Relaxed structures from a DFT study of Be on In's site at the In core of the 90° Shockley partial in InP (F-43m)

They can include metastable forms and reference structures, such as a clean host or a free molecule. Learned potentials proposed many of the starting structures, and made any amorphous part.

The defect in the dipole's cell (BeIn287P288, charge -1), relaxed in r2SCAN:
576
Lattice="20.4103 -20.5032 0.021 22.9027 20.5032 -0.0398 0 0 16.707" pbc="T T T"
P 11.417 -10.665 0.023
P 21.137 -7.261 0.003
P 28.303 -7.27 0.001
In 8.955 -6.355 0.017
In 23.547 -6.399 0
In 30.706 -6.447 0.022
P 30.782 -3.876 0.009
P 37.691 -3.94 -0.003
P 8.858 -3.801 0.015
P 23.695 -3.837 -0.004
In 3.966 -2.976 0.006
In 18.929 -2.978 -0.004
In 1.113 0.426 0
In 8.205 0.417 0.029
P 36.877 2.935 -0.007
P 22.059 2.99 -0.014
In 24.474 3.864 -0.013
P 17.423 6.422 -0.006
P 24.595 6.419 -0.007
P 31.882 6.361 0.039
In 19.805 7.266 -0.011
In 27.014 7.265 0
In 34.306 7.255 -0.006
P 19.834 9.821 0.001
P 27.053 9.827 -0.006
In 15.035 10.6 0.021
In 22.226 10.686 -0.012
In 29.472 10.689 0.008
P 22.181 13.246 -0.016
P 29.444 13.252 -0.014
In 17.387 14.011 -0.007
In 24.585 14.103 -0.022
In 19.636 17.487 -0.032
P 3.539 -0.438 0.062
In 14.535 0.707 0.145
In 31.863 3.781 0.113
P 15.004 13.155 0.084
In 33.184 -3.097 0.287
P 33.932 -0.622 0.902
In 12.071 0.605 1.466
P 36.004 -0.635 1.742
P 12.755 -3.705 1.925
In 13.799 3.929 1.938
In 12.675 -6.281 2.028
In 15.277 -2.883 2.043
P 30.052 -0.503 2.006
In 25.385 0.445 1.991
In 40.849 0.447 2.038
P 11.425 3.045 2.002
P 18.449 2.992 2.043
In 6.795 3.891 2.01
In 9.08 7.266 2.014
In 23.225 17.51 2.049
P 22.842 20.058 2.045
P 17.626 -17.507 2.089
In 20.04 -16.647 2.094
P 19.913 -14.092 2.093
P 27.091 -14.064 2.061
In 15.031 -13.262 2.099
In 22.323 -13.242 2.09
P 15.036 -10.683 2.094
P 22.286 -10.684 2.088
P 29.452 -10.691 2.072
In 31.872 -9.939 2.067
In 10.216 -9.755 2.116
In 17.464 -9.816 2.096
In 24.687 -9.823 2.088
P 31.849 -7.39 2.085
P 24.72 -7.266 2.087
P 10.234 -7.17 2.103
P 17.516 -7.249 2.1
In 19.944 -6.399 2.093
In 27.122 -6.426 2.084
P 27.227 -3.866 2.076
P 5.225 -3.812 2.106
P 20.099 -3.84 2.097
In 36.513 -3.151 2.1
In 22.522 -2.965 2.08
In 29.625 -3.047 2.094
In 7.651 -2.906 2.14
P 15.882 -0.39 2.076
P 22.946 -0.425 2.057
In 4.794 0.433 2.128
In 18.265 0.435 2.102
P 4.418 2.981 2.062
P 25.701 2.993 2.062
In 35.544 3.722 2.081
In 28.155 3.823 2.073
In 20.849 3.851 2.063
P 35.507 6.32 2.07
P 20.993 6.408 2.079
P 28.241 6.391 2.082
P 13.836 6.468 2.065
In 16.237 7.248 2.08
In 30.674 7.242 2.132
In 23.392 7.275 2.081
P 16.242 9.799 2.111
P 23.432 9.836 2.08
P 30.706 9.824 2.096
In 18.629 10.652 2.09
In 25.842 10.697 2.08
P 18.584 13.209 2.093
P 25.812 13.259 2.071
In 20.968 14.081 2.075
In 28.229 14.131 2.077
P 20.837 16.639 2.057
In 34.225 -6.557 2.217
P 7.247 -0.369 2.248
P 33.032 2.883 2.251
P 34.166 -4.014 2.406
In 32.353 0.412 2.652
P 12.326 -0.413 3.859
In 28.83 0.423 4.039
In 37.085 0.425 3.993
In 11.651 -2.872 4.088
P 26.445 -0.439 4.131
P 39.565 -0.438 4.057
In 1.139 0.434 4.15
P 14.899 2.994 4.08
P 36.85 2.97 4.15
P 7.883 3.106 4.14
In 39.292 3.84 4.131
In 10.279 3.937 4.099
In 24.479 3.855 4.149
P 10.257 6.48 4.117
P 24.439 16.65 4.142
In 19.638 17.523 4.133
P 21.238 -17.517 4.178
In 23.646 -16.662 4.176
P 16.276 -14.103 4.181
P 23.511 -14.107 4.177
In 25.911 -13.258 4.167
In 18.699 -13.242 4.18
P 11.421 -10.675 4.195
P 18.675 -10.681 4.18
P 25.857 -10.703 4.172
In 28.258 -9.882 4.164
In 13.835 -9.757 4.172
In 21.092 -9.829 4.177
P 21.139 -7.269 4.177
P 28.251 -7.337 4.172
P 13.861 -7.173 4.151
In 30.667 -6.612 4.179
In 23.545 -6.401 4.173
In 16.309 -6.342 4.179
In 9.032 -6.229 4.194
P 30.645 -4.084 4.163
P 37.703 -3.908 4.203
P 16.424 -3.776 4.179
P 23.686 -3.844 4.168
P 9.068 -3.625 4.2
In 3.941 -2.986 4.184
In 18.895 -2.954 4.176
In 26.091 -2.987 4.162
P 3.543 -0.443 4.173
P 19.356 -0.425 4.23
In 14.722 0.425 4.181
In 21.784 0.442 4.174
P 29.351 2.945 4.185
P 22.058 2.994 4.151
In 17.292 3.826 4.151
P 17.402 6.388 4.175
P 24.609 6.418 4.162
P 31.878 6.352 4.244
In 19.793 7.244 4.169
In 34.309 7.241 4.164
In 12.66 7.271 4.154
In 27.028 7.279 4.165
P 12.642 9.816 4.171
P 19.826 9.803 4.175
P 27.078 9.849 4.164
In 15.05 10.602 4.207
In 22.219 10.674 4.169
In 29.5 10.736 4.175
P 22.175 13.233 4.163
P 29.51 13.317 4.159
In 17.392 14.036 4.187
In 24.576 14.094 4.157
In 31.845 3.772 4.333
P 15.026 13.145 4.263
In 8.37 0.589 4.382
In 32.929 -3.135 4.486
P 32.255 -0.643 5.127
In 10.854 0.592 5.658
P 30.176 -0.641 5.949
P 36.122 -0.505 6.137
In 40.823 0.433 6.148
In 29.589 -3.139 6.238
In 25.353 0.461 6.246
P 11.431 3.041 6.174
In 20.871 3.839 6.248
In 13.824 3.854 6.221
In 28.114 3.853 6.245
P 13.833 6.412 6.236
In 9.072 7.27 6.22
P 25.803 13.243 6.244
In 20.971 14.091 6.248
In 28.218 14.109 6.241
P 20.835 16.653 6.225
In 23.224 17.524 6.228
P 22.854 20.075 6.195
P 17.607 -17.516 6.262
In 20.03 -16.661 6.267
P 19.905 -14.102 6.27
P 27.084 -14.067 6.273
In 22.318 -13.253 6.268
In 15.072 -13.216 6.269
P 22.28 -10.693 6.267
P 29.45 -10.684 6.26
P 15.052 -10.649 6.257
In 31.858 -9.892 6.287
In 10.217 -9.76 6.282
In 17.478 -9.798 6.265
In 24.681 -9.833 6.258
P 24.709 -7.277 6.262
P 31.846 -7.348 6.298
P 10.232 -7.174 6.28
P 17.523 -7.237 6.258
In 27.113 -6.456 6.264
In 19.951 -6.395 6.262
In 12.673 -6.289 6.266
P 27.193 -3.9 6.261
P 5.204 -3.841 6.264
P 20.1 -3.84 6.256
P 12.743 -3.708 6.272
In 36.506 -3.055 6.275
In 22.524 -2.97 6.257
In 7.617 -2.914 6.267
In 15.248 -2.891 6.3
P 6.997 -0.428 6.32
P 22.947 -0.431 6.263
In 4.629 0.425 6.299
In 18.116 0.439 6.308
P 4.387 2.983 6.257
P 18.465 2.984 6.253
P 25.671 3.007 6.253
In 35.637 3.845 6.279
In 6.766 3.885 6.257
P 20.994 6.401 6.257
P 28.228 6.414 6.262
P 35.557 6.406 6.255
In 16.227 7.237 6.269
In 23.395 7.265 6.251
In 30.659 7.268 6.307
P 16.24 9.79 6.296
P 23.432 9.826 6.255
P 30.7 9.842 6.271
In 18.631 10.641 6.265
In 25.842 10.682 6.252
P 18.593 13.196 6.265
In 34.237 -6.54 6.366
P 15.655 -0.356 6.412
P 33.217 2.938 6.432
P 34.191 -3.993 6.484
In 33.842 0.46 6.822
P 10.577 -0.429 8.035
In 29.127 0.431 8.191
In 37.36 0.402 8.17
In 25.901 -13.204 8.347
P 25.875 -10.654 8.349
In 28.283 -9.828 8.348
P 13.894 -7.22 8.331
P 23.695 -3.836 8.347
In 26.102 -2.962 8.341
In 11.274 -2.892 8.265
P 39.746 -0.455 8.28
P 26.642 -0.433 8.259
In 21.757 0.446 8.332
P 36.879 2.936 8.346
P 7.94 2.985 8.325
P 29.386 2.975 8.31
In 10.307 3.89 8.284
In 24.465 3.864 8.344
In 39.295 3.854 8.324
P 10.255 6.439 8.301
P 24.593 6.42 8.348
In 12.661 7.232 8.333
In 19.823 7.277 8.35
In 34.306 7.256 8.347
P 12.649 9.779 8.34
P 27.052 9.827 8.348
In 22.233 10.691 8.344
P 22.184 13.25 8.338
P 29.441 13.25 8.34
In 17.39 14.018 8.35
In 24.588 14.106 8.333
P 24.458 16.664 8.316
In 19.638 17.491 8.322
P 21.228 -17.519 8.36
In 23.632 -16.66 8.369
P 16.28 -14.089 8.361
P 23.514 -14.1 8.358
In 18.703 -13.233 8.359
P 11.418 -10.663 8.376
P 18.674 -10.671 8.356
In 13.844 -9.789 8.354
In 21.092 -9.821 8.354
P 21.137 -7.26 8.354
P 28.304 -7.271 8.355
In 30.709 -6.452 8.382
In 8.952 -6.357 8.372
In 16.331 -6.369 8.355
In 23.548 -6.398 8.351
P 30.784 -3.88 8.364
P 37.693 -3.934 8.352
P 8.854 -3.804 8.373
P 16.474 -3.812 8.359
In 3.968 -2.972 8.362
In 18.924 -2.974 8.353
P 3.543 -0.435 8.428
P 19.354 -0.441 8.352
In 1.117 0.428 8.36
In 8.189 0.41 8.397
P 22.045 2.996 8.353
P 14.978 3.124 8.37
In 17.357 3.894 8.357
P 17.436 6.441 8.359
P 31.882 6.361 8.392
In 27.013 7.265 8.354
P 19.84 9.831 8.356
In 15.041 10.614 8.386
In 29.471 10.688 8.362
P 15.006 13.167 8.44
In 14.539 0.61 8.55
In 31.862 3.781 8.465
In 33.185 -3.098 8.642
P 33.932 -0.623 9.256
In 12.055 0.603 9.831
P 36.005 -0.634 10.096
P 12.753 -3.702 10.291
In 25.385 0.445 10.343
P 17.626 -17.507 10.443
In 20.04 -16.647 10.448
P 19.913 -14.092 10.445
P 27.087 -14.057 10.42
In 22.323 -13.242 10.444
P 15.036 -10.683 10.447
P 22.286 -10.684 10.44
P 29.451 -10.687 10.432
In 17.464 -9.816 10.447
In 24.687 -9.823 10.441
P 24.72 -7.266 10.438
In 19.945 -6.399 10.445
In 27.122 -6.426 10.438
In 12.675 -6.279 10.387
P 27.227 -3.866 10.428
P 20.099 -3.84 10.449
In 22.523 -2.965 10.432
In 29.625 -3.047 10.447
In 15.273 -2.875 10.431
P 30.052 -0.503 10.358
P 22.946 -0.425 10.41
In 40.848 0.447 10.393
P 4.416 2.982 10.431
P 11.428 3.043 10.377
P 25.701 2.993 10.415
In 35.544 3.722 10.433
In 28.155 3.823 10.425
In 6.789 3.9 10.403
P 35.507 6.32 10.422
P 20.995 6.409 10.442
P 28.241 6.392 10.435
P 13.834 6.467 10.442
In 9.077 7.271 10.391
In 23.394 7.276 10.439
P 23.434 9.838 10.437
P 30.707 9.824 10.45
In 18.629 10.653 10.447
In 25.843 10.699 10.436
P 18.584 13.209 10.447
P 25.813 13.261 10.426
In 20.969 14.082 10.43
In 28.23 14.134 10.431
P 20.838 16.64 10.411
In 23.225 17.511 10.403
P 22.842 20.058 10.4
In 15.031 -13.262 10.451
In 31.872 -9.938 10.459
In 10.216 -9.755 10.47
P 31.849 -7.389 10.452
P 10.234 -7.17 10.457
P 17.516 -7.249 10.451
P 5.228 -3.809 10.461
In 36.514 -3.15 10.456
In 7.653 -2.897 10.502
P 15.879 -0.382 10.51
In 4.807 0.435 10.494
In 18.262 0.441 10.467
P 18.455 2.996 10.472
In 13.802 3.925 10.5
In 20.855 3.852 10.452
In 16.236 7.248 10.454
In 30.674 7.242 10.485
P 16.242 9.8 10.469
In 34.225 -6.556 10.578
P 7.266 -0.358 10.632
P 33.032 2.883 10.603
P 34.166 -4.013 10.762
In 32.353 0.412 11.004
P 12.329 -0.402 12.221
In 37.084 0.424 12.346
P 39.563 -0.441 12.41
In 28.831 0.424 12.391
P 21.234 -17.518 12.535
In 23.64 -16.662 12.538
P 16.276 -14.103 12.533
P 23.509 -14.107 12.532
In 25.908 -13.254 12.527
In 18.698 -13.244 12.532
P 11.421 -10.676 12.549
P 18.676 -10.683 12.53
P 25.854 -10.7 12.527
In 28.255 -9.88 12.524
In 13.835 -9.759 12.526
In 21.092 -9.83 12.529
P 21.14 -7.271 12.528
P 28.249 -7.335 12.527
P 13.862 -7.176 12.505
In 30.664 -6.608 12.541
In 16.312 -6.351 12.535
In 23.545 -6.402 12.525
In 9.034 -6.227 12.549
P 30.643 -4.08 12.519
P 16.432 -3.79 12.543
P 23.687 -3.846 12.519
In 3.941 -2.986 12.539
In 18.9 -2.957 12.531
In 26.091 -2.987 12.515
In 11.649 -2.855 12.453
P 3.543 -0.444 12.529
P 26.446 -0.439 12.482
In 1.139 0.433 12.505
In 21.786 0.438 12.53
P 29.353 2.946 12.536
P 22.074 2.989 12.52
P 36.849 2.969 12.503
P 7.929 3.132 12.511
In 39.29 3.839 12.484
In 10.35 3.933 12.531
In 24.489 3.855 12.507
P 17.395 6.379 12.54
P 24.612 6.418 12.518
P 10.268 6.479 12.475
In 19.78 7.238 12.529
In 34.309 7.24 12.518
In 27.03 7.28 12.52
P 12.65 9.771 12.543
P 19.822 9.798 12.531
P 27.08 9.85 12.518
In 22.214 10.671 12.525
In 29.501 10.737 12.529
P 22.173 13.231 12.517
P 29.512 13.318 12.513
In 17.39 14.03 12.543
In 24.574 14.093 12.512
P 24.438 16.649 12.496
In 19.636 17.52 12.487
P 37.702 -3.913 12.558
P 9.07 -3.624 12.556
P 19.36 -0.43 12.587
In 14.695 0.529 12.586
In 17.197 3.818 12.553
P 31.879 6.352 12.597
In 12.694 7.211 12.588
In 15.045 10.59 12.571
P 15.025 13.136 12.619
P 14.772 3.098 12.719
In 31.847 3.772 12.685
In 32.928 -3.134 12.841
In 8.422 0.619 12.765
P 32.254 -0.642 13.481
In 10.932 0.711 14.032
P 30.176 -0.637 14.302
P 36.121 -0.506 14.491
In 40.819 0.431 14.501
P 11.71 3.124 14.521
P 22.849 20.07 14.547
P 17.602 -17.518 14.615
In 20.024 -16.661 14.62
P 19.902 -14.103 14.624
P 27.086 -14.064 14.628
In 22.315 -13.252 14.622
In 15.072 -13.219 14.622
P 15.052 -10.652 14.61
P 22.277 -10.692 14.621
P 29.451 -10.686 14.614
In 31.863 -9.901 14.641
In 10.218 -9.76 14.636
In 17.479 -9.807 14.617
In 24.678 -9.832 14.613
P 24.706 -7.276 14.616
P 10.233 -7.175 14.633
P 17.528 -7.248 14.61
In 27.11 -6.455 14.618
In 19.954 -6.399 14.615
In 12.674 -6.289 14.618
P 27.191 -3.899 14.615
P 5.205 -3.841 14.617
P 20.106 -3.846 14.608
P 12.746 -3.709 14.625
In 29.585 -3.134 14.592
In 36.505 -3.057 14.629
In 22.528 -2.974 14.611
In 7.618 -2.911 14.619
In 15.249 -2.888 14.65
P 22.954 -0.437 14.615
In 4.641 0.426 14.648
In 25.357 0.46 14.599
P 4.395 2.983 14.611
P 18.461 2.979 14.608
P 25.683 3.005 14.607
In 20.859 3.835 14.603
In 35.636 3.844 14.633
In 6.775 3.887 14.611
Be 13.8 3.88 14.564
In 28.122 3.854 14.598
P 13.824 6.125 14.584
P 20.993 6.396 14.61
P 28.231 6.414 14.616
P 35.556 6.405 14.608
In 16.141 7.16 14.623
In 9.079 7.264 14.575
In 23.392 7.262 14.604
P 16.219 9.733 14.649
P 23.431 9.824 14.609
P 30.702 9.842 14.624
In 18.606 10.611 14.618
In 25.841 10.682 14.606
P 18.584 13.173 14.619
P 25.804 13.242 14.597
In 20.96 14.079 14.602
In 28.218 14.11 14.595
P 20.83 16.643 14.579
In 23.219 17.518 14.581
P 31.846 -7.354 14.652
In 34.235 -6.544 14.72
P 7.011 -0.425 14.663
In 18.11 0.439 14.66
In 30.661 7.268 14.661
P 34.19 -3.996 14.838
P 15.652 -0.362 14.767
P 33.217 2.938 14.785
In 33.842 0.461 15.176
P 10.593 -0.412 16.371
P 14.836 3.216 16.431
In 29.128 0.432 16.546
In 37.359 0.401 16.523
In 11.276 -2.878 16.608
P 39.744 -0.458 16.634
P 26.643 -0.433 16.614
In 10.385 3.871 16.552
P 10.265 6.425 16.648
In 12.694 7.167 16.605
P 21.224 -17.521 16.71
In 23.626 -16.66 16.714
P 16.279 -14.09 16.715
P 23.513 -14.099 16.71
In 18.702 -13.235 16.714
In 25.9 -13.204 16.699
P 18.673 -10.673 16.712
P 25.873 -10.653 16.703
In 13.844 -9.792 16.706
In 21.091 -9.822 16.709
In 28.281 -9.828 16.697
P 13.895 -7.224 16.682
In 16.335 -6.381 16.704
P 16.483 -3.829 16.696
In 26.102 -2.962 16.696
P 19.361 -0.448 16.697
In 21.761 0.442 16.681
P 7.992 2.991 16.655
P 29.388 2.975 16.666
In 17.244 3.872 16.662
In 39.293 3.853 16.678
P 12.656 9.731 16.674
P 24.455 16.661 16.668
